Relaxed crystal structures

Cs5Fe3O6 (P212121), relaxed in r2SCAN+U:
{"group": "P2_12_12_1", "cell": {"a": 8.011, "b": 9.393, "c": 17.192}, "sites": [["Cs", "4a", 0.0223, 0.2282, 0.1092], ["Cs", "4a", 0.0146, 0.7913, 0.1573], ["Cs", "4a", 0.0453, 0.306, 0.8859], ["Cs", "4a", 0.1986, 0.5141, 0.709], ["Cs", "4a", 0.2602, 0.9316, 0.9736], ["Fe", "4a", -0.0073, 0.2, 0.6347], ["Fe", "4a", 0.2114, 0.4627, 0.5057], ["Fe", "4a", 0.232, 0.9666, 0.7578], ["O", "4a", 0.0711, 0.9833, 0.3047], ["O", "4a", 0.1028, 0.8053, 0.7833], ["O", "4a", 0.1052, 0.322, 0.5655], ["O", "4a", 0.1464, 0.0624, 0.6697], ["O", "4a", 0.185, 0.606, 0.915], ["O", "4a", 0.2033, 0.6547, 0.5258]]}

CsFeO2 (P21/c), relaxed in r2SCAN+U:
{"group": "P2_1/c", "cell": {"a": 8.646, "b": 7.716, "c": 14.39, "beta": 93.16}, "sites": [["Cs", "4e", 0.0051, 0.0612, 0.3753], ["Cs", "4e", 0.3197, 0.6456, 0.5001], ["Cs", "4e", 0.3516, 0.25, 0.8117], ["Fe", "4e", 0.0721, 0.1083, 0.1105], ["Fe", "4e", 0.2618, 0.7307, 0.7576], ["Fe", "4e", 0.3954, 0.0799, 0.6003], ["O", "2a", 0, 0, 0], ["O", "2d", 0.5, 0, 0.5], ["O", "4e", 0.1028, 0.6919, 0.3316], ["O", "4e", 0.1819, 0.5372, 0.6939], ["O", "4e", 0.2162, 0.2179, 0.5744], ["O", "4e", 0.323, 0.6093, 0.1682], ["O", "4e", 0.4411, 0.683, 0.8296]]}

FeRhO3 (R-3), relaxed in r2SCAN+U:
{"group": "R-3", "cell": {"a": 5.144, "c": 13.678}, "sites": [["Fe", "6c", 0, 0, 0.3593], ["Rh", "6c", 0, 0, 0.1569], ["O", "18f", 0.3065, 0.0013, 0.2503]]}

GaRhO3 (R-3), no spin, relaxed in r2SCAN+U:
{"group": "R-3", "cell": {"a": 5.081, "c": 13.669}, "sites": [["Ga", "6c", 0, 0, 0.3582], ["Rh", "6c", 0, 0, 0.155], ["O", "18f", 0.3004, -0.0027, 0.2531]]}

GaRhO3 (R3c), no spin, relaxed in r2SCAN+U:
{"group": "R3c", "cell": {"a": 5.088, "c": 13.577}, "sites": [["Ga", "6a", 0, 0, 0.355], ["Rh", "6a", 0, 0, 0.151], ["O", "18b", 0.3082, 0.0141, 0.2492]]}

FeRhO3 (Pna21), relaxed in r2SCAN+U:
{"group": "Pna2_1", "cell": {"a": 5.269, "b": 5.165, "c": 7.357}, "sites": [["Rh", "4a", 0.0291, 0.4998, 0.107], ["Fe", "4a", 0.9628, 0.9984, 0.8837], ["O", "4a", 0.1023, 0.3565, 0.8548], ["O", "4a", 0.8882, 0.1405, 0.1572], ["O", "4a", 0.2343, 0.8014, 0.0035]]}
